Relaxed structures: In0.1875Al0.3125Ga0.5N/AlN on Al0.625Ga0.375N(0001)

Each layer is strained to the substrate's lattice, and an alloy is one quasirandom cell.

Bulk In0.1875Al0.3125Ga0.5N, strained in its (0001) plane (5 Al, 8 Ga, 3 In and 16 N atoms), relaxed in r2SCAN+rVV10:
32
Lattice="6.264 0 0 -3.132 5.4248 0 0 0 10.6066" pbc="T T T"
N 1.702 0.83 0.526
N -0.001 3.743 0.642
N 3.141 3.603 0.736
N 4.588 0.835 0.851
Al 3.108 1.792 1.349
Al -1.551 4.534 1.289
In 0.063 1.806 1.408
Al 1.557 4.499 1.361
N 3.093 1.798 3.248
N -1.566 4.537 3.197
N 1.552 4.5 3.275
N 0.007 1.8 3.495
Ga 3.149 3.611 3.922
Ga 1.581 0.873 4.032
Ga 4.658 0.898 3.971
Ga -0.033 3.638 3.997
N 4.682 1.007 5.906
N -0.132 3.61 5.923
N 3.27 3.594 5.861
N 1.572 0.852 5.983
Ga 0.001 1.825 6.596
Ga 3.124 1.834 6.607
Al -1.575 4.512 6.629
In 1.584 4.503 6.654
N 3.014 1.863 8.545
N 0.12 1.849 8.564
N -1.579 4.551 8.557
N 1.581 4.422 8.73
Al 1.581 0.903 9.227
Ga -0.019 3.625 9.302
Ga 3.152 3.606 9.349
In 4.688 0.946 9.368

A superlattice of the two layers (32 Al, 12 Ga, 4 In and 48 N atoms), relaxed in r2SCAN:
96
Lattice="6.264 0 0 -3.132 5.4248 0 0 0 30.7369" pbc="T T T"
N 1.698 0.837 0.642
N 4.588 0.835 0.658
N 3.138 3.618 0.727
N 0.013 3.758 0.653
Al 3.139 1.797 1.312
Al -1.546 4.531 1.302
Al 1.565 4.529 1.326
In 0.016 1.809 1.372
N 3.133 1.803 3.228
N -1.551 4.534 3.209
N 1.571 4.527 3.257
N 0.021 1.808 3.475
Ga 3.161 3.616 3.898
Ga 1.604 0.883 3.991
Ga 4.682 0.911 3.97
Ga -0.01 3.646 3.971
N 4.696 1.011 5.913
N -0.117 3.612 5.913
N 3.28 3.595 5.853
N 1.586 0.857 5.964
Ga 0.019 1.828 6.575
Ga 3.131 1.837 6.589
Al -1.562 4.516 6.605
In 1.596 4.504 6.638
N 3.016 1.865 8.542
N 0.129 1.851 8.561
N -1.574 4.556 8.551
N 1.585 4.423 8.727
Al 1.585 0.904 9.219
In 4.693 0.949 9.344
Ga -0.017 3.627 9.285
Ga 3.158 3.608 9.332
N 1.696 0.829 11.143
N -0.009 3.745 11.247
N 3.139 3.604 11.341
N 4.583 0.837 11.445
Al 3.107 1.794 11.942
Al -1.558 4.531 11.893
Al 1.554 4.5 11.937
In 0.051 1.808 12.003
N -1.579 4.524 13.824
N 3.092 1.799 13.855
N 1.544 4.496 13.853
N -0.015 1.799 14.106
Ga 3.12 3.61 14.532
Ga 1.572 0.876 14.61
Ga 4.646 0.875 14.57
Ga -0.023 3.641 14.594
N 4.67 0.889 16.541
N 3.122 3.611 16.515
N 1.565 0.887 16.562
N -0.017 3.625 16.552
Al -0.017 1.8 17.097
Al 3.121 1.804 17.125
Al -1.582 4.511 17.134
Al 1.556 4.513 17.122
N -0.011 1.802 18.999
N 3.123 1.807 19.015
N -1.579 4.512 19.02
N 1.56 4.513 19.013
Al 1.554 0.9 19.598
Al 4.69 0.899 19.599
Al -0.009 3.608 19.598
Al 3.122 3.611 19.611
N 1.559 0.901 21.489
N 4.693 0.9 21.49
N -0.005 3.611 21.49
N 3.126 3.612 21.499
Al -0.005 1.804 22.081
Al 3.126 1.802 22.081
Al -1.57 4.518 22.08
Al 1.559 4.517 22.082
N -0.002 1.806 23.971
N 3.13 1.804 23.972
N -1.566 4.519 23.971
N 1.562 4.519 23.972
Al 1.563 0.902 24.564
Al 4.698 0.902 24.564
Al -0.002 3.613 24.563
Al 3.131 3.614 24.554
N 3.134 3.616 26.44
N 1.566 0.904 26.456
N 4.702 0.904 26.455
N 0.002 3.613 26.455
Al 3.135 1.813 27.036
Al -1.569 4.516 27.037
Al 1.573 4.517 27.036
Al 0.001 1.807 27.057
N 3.139 1.819 28.922
N -1.569 4.515 28.923
N 1.58 4.517 28.922
N 0.004 1.809 28.961
Al 1.59 0.895 29.51
Al 4.686 0.894 29.518
Al 0.007 3.638 29.516
Al 3.136 3.617 29.541

A superlattice of the two layers (30 Al, 14 Ga, 4 In and 48 N atoms), relaxed in r2SCAN:
96
Lattice="6.264 0 0 -3.132 5.4248 0 0 0 30.7369" pbc="T T T"
N -1.557 4.534 0.632
N 0.017 1.81 0.652
N 3.132 1.809 0.651
N 1.572 4.525 0.681
Ga 1.574 0.902 1.335
Ga 4.707 0.927 1.318
Ga -0.013 3.616 1.318
Ga 3.16 3.618 1.309
N 3.277 3.597 3.243
N 1.578 0.863 3.311
N 4.713 1.022 3.259
N -0.117 3.595 3.26
Ga 3.135 1.832 3.938
Ga 0.024 1.827 3.954
Al -1.556 4.517 3.952
In 1.585 4.513 3.985
N 0.136 1.85 5.926
N 3.025 1.859 5.889
N -1.562 4.555 5.896
N 1.591 4.424 6.072
Al 1.596 0.9 6.565
Ga -0.008 3.629 6.636
In 4.698 0.946 6.703
Ga 3.165 3.607 6.67
N 1.711 0.824 8.479
N 0.004 3.744 8.594
N 3.148 3.602 8.682
N 4.594 0.833 8.802
Al -1.548 4.53 9.231
In 0.071 1.804 9.336
Al 3.114 1.791 9.283
Al 1.564 4.495 9.292
N 3.088 1.794 11.19
N -1.57 4.532 11.151
N 1.552 4.49 11.215
N 0.006 1.794 11.432
Ga 4.656 0.891 11.88
Ga -0.033 3.63 11.924
Ga 3.144 3.602 11.859
Ga 1.578 0.871 11.968
N 4.667 0.996 13.817
N 3.253 3.582 13.815
N 1.562 0.851 13.937
N -0.14 3.598 13.862
Ga -0.028 1.808 14.52
Ga 3.126 1.815 14.548
Al -1.583 4.504 14.552
In 1.566 4.509 14.583
N -0.02 1.808 16.514
N 3.121 1.812 16.528
N -1.585 4.511 16.473
N 1.553 4.519 16.7
Al 1.549 0.898 17.093
Al -0.034 3.607 17.139
Al 4.685 0.92 17.151
Al 3.136 3.609 17.151
N 1.553 0.9 18.997
N 4.686 0.916 19.033
N -0.026 3.609 19.026
N 3.134 3.61 19.033
Al -0.009 1.806 19.613
Al 3.117 1.805 19.613
Al -1.577 4.522 19.618
Al 1.553 4.519 19.588
N -0.005 1.807 21.498
N 3.12 1.806 21.498
N -1.574 4.524 21.501
N 1.557 4.52 21.484
Al 1.558 0.904 22.091
Al 4.69 0.901 22.077
Al -0.006 3.617 22.08
Al 3.121 3.617 22.079
N 1.561 0.905 23.975
N 4.694 0.904 23.966
N -0.004 3.617 23.968
N 3.127 3.617 23.967
Al -0.006 1.809 24.557
Al 3.13 1.81 24.556
Al -1.57 4.52 24.557
Al 1.562 4.522 24.556
N -0.002 1.81 26.443
N 3.133 1.81 26.443
N -1.566 4.521 26.444
N 1.566 4.523 26.442
Al 1.566 0.907 27.025
Al 4.698 0.905 27.033
Al 0.002 3.618 27.031
Al 3.13 3.618 27.032
N 1.569 0.909 28.909
N 4.702 0.906 28.923
N 0.007 3.62 28.919
N 3.132 3.62 28.92
Al 0.008 1.811 29.503
Al 3.132 1.81 29.502
Al -1.561 4.528 29.491
Al 1.569 4.524 29.518
